Relaxed structures from a DFT study of an adlayer of CH3O on Al-terminated γ-TiAl(110)

They can include metastable forms and reference structures, such as a clean host or a free molecule. Learned potentials proposed many of the starting structures, and made any amorphous part.

A slab (Al48C16H48O16Ti36), relaxed in rev-vdW-DF2 with the first 48 atoms held:
164
Lattice="12.1905 0 0 -4.0635 11.2331 0 0 0 27.5" pbc="T T F"
Al 0 1.404 6
Al 4.064 1.404 6
Al 8.127 1.404 6
Al 0 4.212 6
Al 4.064 4.212 6
Al 8.127 4.212 6
Al 0 7.021 6
Al 4.064 7.021 6
Al 8.127 7.021 6
Al 0 9.829 6
Al 4.064 9.829 6
Al 8.127 9.829 6
Ti 2.032 0 7.404
Ti 6.095 0 7.404
Ti 10.159 0 7.404
Ti 2.032 2.808 7.404
Ti 6.095 2.808 7.404
Ti 10.159 2.808 7.404
Ti -2.032 5.617 7.404
Ti 2.032 5.617 7.404
Ti 6.095 5.617 7.404
Ti -2.032 8.425 7.404
Ti 2.032 8.425 7.404
Ti 6.095 8.425 7.404
Al 0 1.404 8.808
Al 4.064 1.404 8.808
Al 8.127 1.404 8.808
Al 0 4.212 8.808
Al 4.064 4.212 8.808
Al 8.127 4.212 8.808
Al 0 7.021 8.808
Al 4.064 7.021 8.808
Al 8.127 7.021 8.808
Al 0 9.829 8.808
Al 4.064 9.829 8.808
Al 8.127 9.829 8.808
Ti 2.032 0 10.212
Ti 6.095 0 10.212
Ti 10.159 0 10.212
Ti 2.032 2.808 10.212
Ti 6.095 2.808 10.212
Ti 10.159 2.808 10.212
Ti -2.032 5.617 10.212
Ti 2.032 5.617 10.212
Ti 6.095 5.617 10.212
Ti -2.032 8.425 10.212
Ti 2.032 8.425 10.212
Ti 6.095 8.425 10.212
Al 0.004 4.212 11.476
Al 4.065 1.371 11.568
Al 8.104 1.38 11.625
Al 4.089 4.236 11.558
Al 8.126 4.203 11.597
Al 4.106 7.043 11.614
Al 8.128 7.057 11.633
Al 8.139 9.876 11.644
Al 0.002 1.461 11.68
Al -0.051 6.962 11.687
Al -0.043 9.765 11.659
Al 4.063 9.835 11.656
Ti 6.054 2.804 12.865
Ti 6.12 5.587 12.921
Ti 1.931 11.123 12.927
Ti 2.054 0.039 13.04
Ti 2.246 2.866 13.013
Ti 2.038 8.261 13.042
Ti 6.176 8.521 12.967
Ti 10.179 0.151 13.084
Ti 2.261 5.582 13.133
Ti 9.915 2.856 13.217
Ti 9.886 5.612 13.231
Ti -2.099 8.417 13.16
Al -0.029 4.219 13.933
Al 4.269 1.347 14.371
Al -0.011 6.794 14.399
Al 0.193 1.65 14.481
Al 4.088 9.773 14.469
Al 7.617 7.003 14.585
O 9.301 1.337 14.732
Al 7.428 1.448 14.737
O 2.755 4.18 14.697
O 2.854 7.023 14.685
Al 0.542 9.709 14.712
O -2.534 10.017 14.705
Al 4.602 4.048 14.849
Al 4.709 6.888 14.799
O 9.467 7.156 14.79
Al 7.701 9.911 14.751
O 9.37 4.18 14.85
Al 7.505 4.321 14.895
O 3.446 11.06 15.711
O 4.649 8.515 15.798
C 2.099 3.91 15.945
H -1.113 11.003 15.863
O 4.425 2.434 15.98
H -1.177 3.687 16.025
H 1.105 4.382 15.952
C 2.358 7.075 16.042
C -2.105 10.552 15.985
C 9.748 1.054 16.085
H 1.986 2.835 16.056
O 7.339 2.809 16.074
C 9.993 4.077 16.142
O -0.181 6.119 16.074
H 1.508 7.753 16.102
O 4.665 5.489 16.159
O 7.539 5.788 16.155
C -2.431 7.542 16.154
H -1.467 8.055 16.187
H 5.885 11.217 16.18
H 1.273 0.11 16.291
H 10.668 1.589 16.268
O 0.327 1.713 16.297
H 2.079 6.08 16.358
O 0.34 9.303 16.433
H 8.957 8.205 16.503
O 7.548 9.728 16.519
H 10.055 5.058 16.604
H 3.124 7.463 16.711
H -2.067 9.771 16.738
H 8.988 1.351 16.818
H 9.428 3.389 16.773
H 2.679 4.317 16.777
H -2.389 6.665 16.788
H 5.943 0.063 17.038
H 2.619 9.69 17.025
C 2.834 10.76 16.958
H 3.035 1.459 17.207
C 5.039 8.719 17.155
C 3.965 2.042 17.28
H 5.234 9.778 17.341
C -0.012 6.209 17.448
H 5.961 8.165 17.359
C 7.121 2.801 17.485
C 0.251 2.146 17.61
C 4.493 5.525 17.582
C 7.667 5.952 17.57
H 0.584 3.196 17.739
H 6.233 3.393 17.732
H 4.725 1.425 17.784
H 6.959 1.782 17.848
H 0.686 7.009 17.76
H 7.606 7.019 17.835
H 4.242 8.386 17.847
C 0.092 9.584 17.771
C 7.67 10.134 17.838
H 3.499 11.052 17.791
H 3.76 2.913 17.918
H 0.377 5.255 17.86
H 3.437 5.643 17.878
H 8.63 5.567 17.948
H -0.213 10.633 17.95
H 11.407 2.092 18.017
H 7.984 3.225 18.026
H 4.865 4.595 18.033
H -0.965 6.411 17.982
H 5.053 6.359 18.015
H 6.874 5.417 18.099
H -3.497 10.462 18.103
H 6.992 10.976 18.085
H -0.714 8.94 18.176
H 0.884 1.522 18.275
H 0.99 9.392 18.395
H 7.414 9.304 18.532

A slab (Al48C16H48O16Ti36), relaxed in rev-vdW-DF2 with the first 48 atoms held:
164
Lattice="12.1905 0 0 -4.0635 11.2331 0 0 0 27.5" pbc="T T F"
Al 0 1.404 6
Al 4.064 1.404 6
Al 8.127 1.404 6
Al 0 4.212 6
Al 4.064 4.212 6
Al 8.127 4.212 6
Al 0 7.021 6
Al 4.064 7.021 6
Al 8.127 7.021 6
Al 0 9.829 6
Al 4.064 9.829 6
Al 8.127 9.829 6
Ti 2.032 0 7.404
Ti 6.095 0 7.404
Ti 10.159 0 7.404
Ti 2.032 2.808 7.404
Ti 6.095 2.808 7.404
Ti 10.159 2.808 7.404
Ti -2.032 5.617 7.404
Ti 2.032 5.617 7.404
Ti 6.095 5.617 7.404
Ti -2.032 8.425 7.404
Ti 2.032 8.425 7.404
Ti 6.095 8.425 7.404
Al 0 1.404 8.808
Al 4.064 1.404 8.808
Al 8.127 1.404 8.808
Al 0 4.212 8.808
Al 4.064 4.212 8.808
Al 8.127 4.212 8.808
Al 0 7.021 8.808
Al 4.064 7.021 8.808
Al 8.127 7.021 8.808
Al 0 9.829 8.808
Al 4.064 9.829 8.808
Al 8.127 9.829 8.808
Ti 2.032 0 10.212
Ti 6.095 0 10.212
Ti 10.159 0 10.212
Ti 2.032 2.808 10.212
Ti 6.095 2.808 10.212
Ti 10.159 2.808 10.212
Ti -2.032 5.617 10.212
Ti 2.032 5.617 10.212
Ti 6.095 5.617 10.212
Ti -2.032 8.425 10.212
Ti 2.032 8.425 10.212
Ti 6.095 8.425 10.212
Al 0.009 4.228 11.468
Al 4.057 1.349 11.613
Al 8.135 1.392 11.615
Al 0.015 1.46 11.627
Al 4.06 4.197 11.582
Al 8.092 4.231 11.585
Al 4.085 7.04 11.595
Al 8.091 7.045 11.603
Al 4.097 9.828 11.62
Al 8.114 9.857 11.613
Al -0.002 7.019 11.728
Al -0.007 9.801 11.703
Ti 10.234 0.091 12.945
Ti 6.076 2.738 12.876
Ti 6.034 5.563 12.912
Ti 2.142 2.853 13.019
Ti 10.048 3.001 12.985
Ti 6.122 8.473 12.987
Ti 2.182 11.068 13.108
Ti -2.165 11.228 13.089
Ti 2.31 5.654 13.194
Ti 9.923 5.723 13.159
Ti 2.303 8.374 13.249
Ti -2.231 8.476 13.175
Al -0.001 4.38 13.916
Al 4.221 1.257 14.316
Al -0.007 6.93 14.446
Al 0.047 9.642 14.39
Al 8.163 1.461 14.478
Al -0.217 1.651 14.463
Al 7.571 6.987 14.542
O 2.72 4.111 14.738
O 9.422 4.249 14.678
Al 7.558 4.294 14.748
O 9.412 7.143 14.738
O 2.942 7.019 14.806
Al 7.598 9.826 14.835
O -2.726 10.072 14.806
Al 4.576 4.031 14.863
Al 4.73 9.805 14.867
O 2.869 9.949 14.877
Al 4.783 6.931 14.959
O 8.869 0.241 15.773
O 7.633 2.745 15.811
O 4.429 2.371 15.905
H 1.851 2.66 15.933
C 2.029 3.741 15.943
H -1.287 11.057 15.931
C 10.016 4.002 15.972
H 1.065 4.269 15.995
H -1.237 4.56 16.037
O 7.515 5.711 16.045
H 10.206 2.933 16.079
O -0.178 6.143 16.088
C 2.365 7.006 16.124
C -2.543 7.407 16.142
O -0.021 9.089 16.139
C -2.285 10.629 16.069
H 1.47 10.822 16.137
O 4.672 5.406 16.217
H 1.513 7.689 16.158
H -1.643 8.013 16.233
O 4.79 8.437 16.187
C 2.41 10.269 16.211
H 1.09 0.196 16.349
O -0.263 1.586 16.257
H 2.046 5.996 16.358
H 8.78 7.956 16.533
O 7.371 9.608 16.616
H 9.769 6.463 16.662
H 3.135 10.912 16.709
H 2.616 4.011 16.828
H 9.347 4.349 16.77
H 2.286 9.357 16.791
H -2.26 9.853 16.828
H 3.101 7.331 16.856
C 9.359 0.603 17.07
H 9.504 1.682 17.124
C 7.153 2.627 17.142
H 10.314 0.11 17.236
H 3.074 1.45 17.213
C 4.068 1.922 17.215
H 6.27 3.263 17.273
H 6.859 1.592 17.354
C -0.004 2.118 17.51
H -0.01 3.225 17.524
C 7.529 5.865 17.464
C -0.133 6.206 17.474
C -0.025 9.405 17.499
H 4.801 1.183 17.576
C 4.45 5.359 17.634
C 4.879 8.608 17.601
H 7.225 6.888 17.728
H 0.029 10.491 17.699
H 5.025 9.659 17.846
H 8.63 0.318 17.852
H 0.982 1.795 17.911
H 4.039 2.749 17.937
H 7.927 2.935 17.867
H -0.344 5.207 17.91
H 6.845 5.157 17.938
H 3.379 5.367 17.893
H 8.531 5.699 17.897
H 0.855 6.52 17.87
H -0.876 6.902 17.906
C 7.814 9.788 17.928
H 5.733 8.051 18.005
H 0.824 8.929 18.028
H -0.942 9.036 18
H 4.897 4.451 18.061
H 4.917 6.217 18.124
H 3.957 8.268 18.111
H -3.886 10.762 18.098
H 11.427 1.786 18.248
H 8.54 9.005 18.237
H 6.973 9.727 18.646

A slab (Al48C16H48O16Ti36), relaxed in rev-vdW-DF2 with the first 48 atoms held:
164
Lattice="12.1905 0 0 -4.0635 11.2331 0 0 0 27.5" pbc="T T F"
Al 0 1.404 6
Al 4.064 1.404 6
Al 8.127 1.404 6
Al 0 4.212 6
Al 4.064 4.212 6
Al 8.127 4.212 6
Al 0 7.021 6
Al 4.064 7.021 6
Al 8.127 7.021 6
Al 0 9.829 6
Al 4.064 9.829 6
Al 8.127 9.829 6
Ti 2.032 0 7.404
Ti 6.095 0 7.404
Ti 10.159 0 7.404
Ti 2.032 2.808 7.404
Ti 6.095 2.808 7.404
Ti 10.159 2.808 7.404
Ti -2.032 5.617 7.404
Ti 2.032 5.617 7.404
Ti 6.095 5.617 7.404
Ti -2.032 8.425 7.404
Ti 2.032 8.425 7.404
Ti 6.095 8.425 7.404
Al 0 1.404 8.808
Al 4.064 1.404 8.808
Al 8.127 1.404 8.808
Al 0 4.212 8.808
Al 4.064 4.212 8.808
Al 8.127 4.212 8.808
Al 0 7.021 8.808
Al 4.064 7.021 8.808
Al 8.127 7.021 8.808
Al 0 9.829 8.808
Al 4.064 9.829 8.808
Al 8.127 9.829 8.808
Ti 2.032 0 10.212
Ti 6.095 0 10.212
Ti 10.159 0 10.212
Ti 2.032 2.808 10.212
Ti 6.095 2.808 10.212
Ti 10.159 2.808 10.212
Ti -2.032 5.617 10.212
Ti 2.032 5.617 10.212
Ti 6.095 5.617 10.212
Ti -2.032 8.425 10.212
Ti 2.032 8.425 10.212
Ti 6.095 8.425 10.212
Al 4.061 7.001 11.512
Al 8.14 1.324 11.621
Al -0.008 1.401 11.611
Al 0.002 4.219 11.593
Al 8.141 4.215 11.568
Al -0.003 7.046 11.593
Al 8.143 7.01 11.564
Al 8.143 9.822 11.574
Al -0.016 9.864 11.63
Al 4.074 1.444 11.718
Al 4.074 4.232 11.798
Al 4.032 9.767 11.758
Ti 10.113 2.797 12.931
Ti -2.03 5.673 12.864
Ti -2.04 8.465 12.934
Ti 1.959 0.054 13.046
Ti 6.265 2.818 12.956
Ti 6.258 8.302 13.036
Ti 1.978 11.124 13.033
Ti 6.18 11.131 12.959
Ti 1.861 2.818 13.132
Ti 6.303 5.611 13.089
Ti 1.852 5.633 13.154
Ti 1.75 8.418 13.229
Al 4.02 6.944 13.988
Al -0.279 4.164 14.354
Al 8.185 9.868 14.376
O 6.596 1.343 14.457
Al -0.267 1.421 14.454
Al 8.528 1.569 14.644
O 6.81 4.222 14.622
Al 4.364 9.582 14.616
H 4.962 2.643 14.72
O 6.791 6.991 14.731
Al 8.727 4.223 14.8
O 1.204 7.038 14.755
Al 8.642 7.162 14.787
Al -0.642 6.862 14.859
H 4.622 0.958 14.953
O 1.049 10.024 14.991
C 5.403 1.707 15.142
Al -0.819 9.7 15.097
Al 2.764 4.096 15.484
O 8.715 0.024 15.594
Al 2.13 1.105 15.6
H 5.127 4.768 15.705
C 6.14 4.389 15.878
O -0.495 5.212 15.934
O 8.452 8.723 15.926
O 8.771 5.696 16.029
H 2.856 6.944 16.005
C 6.198 7.261 16.01
O 8.542 2.772 16.128
H 5.208 6.789 16.09
C 1.778 7.079 16.06
H 6.075 8.338 16.118
H 5.598 1.831 16.207
O 3.935 8.834 16.189
H 2.605 10.828 16.152
O -0.813 8.127 16.282
C 1.603 10.409 16.267
O 0.463 1.238 16.419
H 6.095 3.454 16.427
O 3.043 2.458 16.516
H 6.681 5.102 16.497
H 1.567 8.037 16.518
H 6.296 10.377 16.501
C 9.691 0.004 16.636
H 10.299 0.911 16.567
O -1.245 10.891 16.58
H 1.353 6.267 16.653
H 0.952 11.152 16.735
H 6.837 6.885 16.819
O 3.31 5.005 16.915
H 1.677 9.563 16.953
H 0.68 4.067 17.217
C -0.319 4.537 17.171
H -1.07 3.738 17.253
C 8.294 9.035 17.304
C 8.976 5.684 17.439
H 7.529 1.587 17.52
C 8.136 2.507 17.476
H 8.494 10.101 17.45
C 3.967 8.871 17.566
H 5.145 11.187 17.622
C 3.801 2.412 17.735
H 9.729 6.429 17.717
C -0.494 7.952 17.671
H 7.275 8.821 17.672
C 0.13 1.469 17.777
H 4.387 1.486 17.788
H 4.48 3.27 17.776
H 9.33 4.7 17.763
H -0.044 6.972 17.845
H 11.33 1.936 17.868
H 7.542 3.334 17.892
H 8.992 8.448 17.915
H -0.428 5.205 18.038
H 8.041 5.909 17.988
H 3.303 8.092 17.996
H 0.22 8.708 18.021
H 4.984 8.678 17.978
H 3.631 9.842 17.993
C -1.244 10.828 18.016
H 9.02 2.36 18.123
C 3.023 5.259 18.25
H 0.861 2.143 18.259
H -1.397 8.027 18.294
H 0.096 0.527 18.354
H 2.364 0.497 18.432
H 2.504 6.232 18.382
H -1.817 9.969 18.37
H -0.217 10.75 18.409
H 3.141 2.456 18.616
H 2.373 4.492 18.72
H 3.954 5.313 18.85

A slab (Al48C17H51O17Ti36), relaxed in rev-vdW-DF2 with the first 48 atoms held:
169
Lattice="12.1905 0 0 -4.0635 11.2331 0 0 0 27.5" pbc="T T F"
Al 0 1.404 6
Al 4.064 1.404 6
Al 8.127 1.404 6
Al 0 4.212 6
Al 4.064 4.212 6
Al 8.127 4.212 6
Al 0 7.021 6
Al 4.064 7.021 6
Al 8.127 7.021 6
Al 0 9.829 6
Al 4.064 9.829 6
Al 8.127 9.829 6
Ti 2.032 0 7.404
Ti 6.095 0 7.404
Ti 10.159 0 7.404
Ti 2.032 2.808 7.404
Ti 6.095 2.808 7.404
Ti 10.159 2.808 7.404
Ti -2.032 5.617 7.404
Ti 2.032 5.617 7.404
Ti 6.095 5.617 7.404
Ti -2.032 8.425 7.404
Ti 2.032 8.425 7.404
Ti 6.095 8.425 7.404
Al 0 1.404 8.808
Al 4.064 1.404 8.808
Al 8.127 1.404 8.808
Al 0 4.212 8.808
Al 4.064 4.212 8.808
Al 8.127 4.212 8.808
Al 0 7.021 8.808
Al 4.064 7.021 8.808
Al 8.127 7.021 8.808
Al 0 9.829 8.808
Al 4.064 9.829 8.808
Al 8.127 9.829 8.808
Ti 2.032 0 10.212
Ti 6.095 0 10.212
Ti 10.159 0 10.212
Ti 2.032 2.808 10.212
Ti 6.095 2.808 10.212
Ti 10.159 2.808 10.212
Ti -2.032 5.617 10.212
Ti 2.032 5.617 10.212
Ti 6.095 5.617 10.212
Ti -2.032 8.425 10.212
Ti 2.032 8.425 10.212
Ti 6.095 8.425 10.212
Al 8.11 4.228 11.544
Al 4.06 1.333 11.61
Al 8.116 1.387 11.586
Al 4.115 4.203 11.58
Al 0.009 6.996 11.597
Al 4.118 7.003 11.578
Al 8.1 7.078 11.579
Al 4.063 9.869 11.615
Al 8.096 9.866 11.64
Al 0.002 1.444 11.652
Al 0.013 4.232 11.696
Al -0.027 9.761 11.692
Ti 6.108 2.705 12.844
Ti 6.181 5.632 12.924
Ti 10.131 0.15 12.959
Ti 2.227 2.855 13.021
Ti 9.962 2.974 13.036
Ti 6.006 8.543 12.978
Ti -2.057 11.181 13.024
Ti 2.277 5.608 13.139
Ti 2.225 8.3 13.055
Ti 2.046 11.11 13.134
Ti 9.769 5.696 13.245
Ti -2.25 8.363 13.207
Al -0.042 6.931 14.183
Al 0.023 1.639 14.343
Al 4.661 4.116 14.433
Al 0.042 4.33 14.363
Al 4.024 1.264 14.492
Al 8.053 1.518 14.458
Al 4.588 6.99 14.515
Al 0.235 9.586 14.476
O 2.843 4.193 14.695
O 9.122 4.244 14.732
Al 7.577 9.782 14.735
O -2.756 9.964 14.708
O 2.761 7.018 14.756
O 9.027 7.118 14.812
Al 4.583 9.781 14.929
O 3.227 11.135 15.074
Al 7.247 4.123 15.268
Al 7.132 7.027 15.365
O 11.535 0.271 15.459
O 0.32 2.931 15.721
O 0.135 5.834 15.78
H 10.174 2.914 15.888
C 9.898 3.97 15.896
H -1.396 4.583 15.909
H -1.484 7.755 15.875
H -1.322 10.838 15.915
C -2.394 7.162 16.022
C -2.293 10.366 16.017
H 5.668 0.649 16.139
O 7.77 2.469 16.145
O 5.501 3.971 16.099
C 2.675 4.311 16.119
C 2.421 7.432 16.095
H 1.398 7.791 16.121
O 5.328 6.913 16.207
O 0.073 9.114 16.237
O 3.681 1.484 16.257
H 1.724 4.783 16.314
H -2.148 6.155 16.331
O 7.466 8.694 16.279
H 1.939 10.135 16.318
C 2.386 11.124 16.25
H 3.09 8.253 16.379
H -2.975 11.114 16.43
H 2.744 3.31 16.542
H 3.476 4.947 16.517
O 7.613 5.572 16.536
C 10.854 0.484 16.695
H 10.405 1.473 16.687
H -2.231 9.503 16.679
O 4.651 9.598 16.738
H 9.349 4.201 16.808
H 2.557 6.602 16.788
H 9.233 7.636 16.829
H 6.006 10.964 16.812
H 7.033 0.102 17.14
C 0.334 2.838 17.146
C -0.015 6.005 17.192
H 8.581 1.073 17.438
H 0.765 1.875 17.447
H 5.526 2.364 17.395
C 5.37 3.444 17.406
H -0.357 7.018 17.422
H 11.557 0.414 17.54
C 8.167 2.082 17.46
C 3.402 1.242 17.591
H -0.681 2.922 17.571
H 0.946 3.627 17.593
H -0.744 5.289 17.607
C 5.048 6.735 17.58
C 0.195 9.325 17.604
H 2.691 0.411 17.748
H 0.941 5.843 17.72
C 7.557 8.946 17.687
H 4.376 3.648 17.825
H 4.054 7.109 17.846
H 8.95 2.739 17.873
C 7.954 5.521 17.924
H 5.103 5.677 17.858
H 8.344 9.681 17.904
H 0.588 10.321 17.863
H 2.958 2.131 18.087
H 6.109 3.908 18.073
H 8.938 5.986 18.114
H 0.887 8.586 18.063
H -0.781 9.217 18.128
H 6.605 9.326 18.066
C 4.231 9.696 18.062
H 4.31 0.991 18.18
H 7.316 2.086 18.157
H 5.767 7.292 18.191
H 7.813 8.024 18.226
H 3.163 9.432 18.2
H 8.008 4.483 18.274
H 7.208 6.032 18.546
H 4.364 10.715 18.486
H 4.804 9.024 18.726

A slab (Al48C17H51O17Ti36), relaxed in rev-vdW-DF2 with the first 48 atoms held:
169
Lattice="12.1905 0 0 -4.0635 11.2331 0 0 0 27.5" pbc="T T F"
Al 0 1.404 6
Al 4.064 1.404 6
Al 8.127 1.404 6
Al 0 4.212 6
Al 4.064 4.212 6
Al 8.127 4.212 6
Al 0 7.021 6
Al 4.064 7.021 6
Al 8.127 7.021 6
Al 0 9.829 6
Al 4.064 9.829 6
Al 8.127 9.829 6
Ti 2.032 0 7.404
Ti 6.095 0 7.404
Ti 10.159 0 7.404
Ti 2.032 2.808 7.404
Ti 6.095 2.808 7.404
Ti 10.159 2.808 7.404
Ti -2.032 5.617 7.404
Ti 2.032 5.617 7.404
Ti 6.095 5.617 7.404
Ti -2.032 8.425 7.404
Ti 2.032 8.425 7.404
Ti 6.095 8.425 7.404
Al 0 1.404 8.808
Al 4.064 1.404 8.808
Al 8.127 1.404 8.808
Al 0 4.212 8.808
Al 4.064 4.212 8.808
Al 8.127 4.212 8.808
Al 0 7.021 8.808
Al 4.064 7.021 8.808
Al 8.127 7.021 8.808
Al 0 9.829 8.808
Al 4.064 9.829 8.808
Al 8.127 9.829 8.808
Ti 2.032 0 10.212
Ti 6.095 0 10.212
Ti 10.159 0 10.212
Ti 2.032 2.808 10.212
Ti 6.095 2.808 10.212
Ti 10.159 2.808 10.212
Ti -2.032 5.617 10.212
Ti 2.032 5.617 10.212
Ti 6.095 5.617 10.212
Ti -2.032 8.425 10.212
Ti 2.032 8.425 10.212
Ti 6.095 8.425 10.212
Al -0.023 4.227 11.536
Al -0.022 1.384 11.567
Al 8.166 4.162 11.582
Al 4.055 7.024 11.563
Al 8.161 6.99 11.556
Al -0.032 7.078 11.557
Al 8.121 9.805 11.569
Al -0.022 9.876 11.605
Al 8.159 1.339 11.663
Al 4.062 1.452 11.71
Al 4.072 4.265 11.847
Al 4.058 9.809 11.807
Ti 1.907 0.035 12.925
Ti 10.241 2.792 12.899
Ti 10.14 5.634 12.901
Ti -2.009 8.442 12.888
Ti 1.879 2.844 12.992
Ti 6.232 2.799 13.038
Ti 1.711 5.712 13.027
Ti 6.292 8.266 13.039
Ti 6.365 5.563 13.058
Ti 6.265 11.118 13.128
Ti 1.946 11.207 13.066
Ti 1.805 8.485 13.18
Al 4.01 6.761 14.082
Al 8.286 9.814 14.401
Al 8.594 1.553 14.527
O 6.706 1.335 14.624
Al -0.23 4.209 14.583
O 6.966 4.169 14.562
O 6.885 6.993 14.68
O 1.188 7.105 14.725
Al 4.319 9.356 14.654
O 1.057 10.004 14.667
Al 3.26 4.154 14.75
Al 8.723 6.998 14.809
Al -0.648 7.126 14.826
Al 0.006 1.326 14.889
Al 8.862 4.245 14.854
Al -0.822 9.855 14.912
Al 2.947 1.493 14.988
O 4.817 11.106 15.25
O 3.958 5.567 15.742
H 5.361 3.795 15.771
C 6.312 4.315 15.813
O -0.57 5.598 15.9
C 6.331 7.401 15.937
O 8.62 8.594 15.855
C 1.688 9.918 15.94
H 2.675 10.358 15.876
H 5.228 0.976 16.021
C 6.246 1.357 15.987
O -0.109 2.973 15.99
H 6.148 5.359 16.021
C 1.718 6.86 16.031
H 5.291 7.125 15.989
H 6.372 8.485 16.017
O 8.731 2.7 16.059
H 2.692 7.342 16.104
O 3.228 0.077 16.178
O 3.604 2.813 16.213
O 8.707 5.621 16.243
H 1.78 5.783 16.186
H 1.788 8.891 16.246
O -0.726 8.471 16.302
H 6.433 10.33 16.291
H 10.243 0.841 16.418
H 6.27 2.355 16.384
O 4.138 8.836 16.439
C 5.673 11.11 16.398
O 0.331 0.446 16.526
H 6.895 0.742 16.619
H 6.927 3.893 16.606
H 1.113 10.461 16.695
H 6.874 6.959 16.774
H 1.068 7.267 16.797
H 1.41 4.096 16.882
H 1.486 2.344 17.144
C 0.807 3.193 17.062
C 4.005 5.765 17.157
C -0.878 5.46 17.271
C 8.6 8.82 17.254
H 5.099 10.965 17.316
H -1.353 4.488 17.45
H 3.915 6.829 17.387
H -3.28 9.845 17.437
C 8.699 2.514 17.477
C 2.956 0.098 17.58
C 4.088 2.802 17.56
H 4.965 5.426 17.578
C 8.375 5.592 17.645
H -1.56 6.252 17.584
H 8.535 1.463 17.733
H 4.873 3.55 17.701
H 3.193 5.218 17.659
C -0.394 8.493 17.707
H 7.589 8.685 17.684
C 3.785 9.158 17.736
C -0.177 0.644 17.819
H 4.523 1.831 17.815
H 7.324 5.314 17.825
H -2.905 8.131 17.753
H -1.796 10.533 17.844
H 2.49 1.041 17.868
H 11.366 1.533 17.904
H 9.657 2.826 17.922
H 7.886 3.087 17.949
H 0.036 5.519 17.891
H 0.417 9.198 17.925
H 3.346 10.176 17.858
H 0.278 3.307 18.019
H 8.53 6.572 18.103
H -0.069 7.513 18.064
H 3.016 8.46 18.142
H 9.005 4.877 18.181
H 7.349 11.014 18.167
H -0.177 11.205 18.161
H 3.274 3.022 18.274
H -1.259 8.775 18.317
H 4.655 9.107 18.429
H 0.631 0.775 18.569
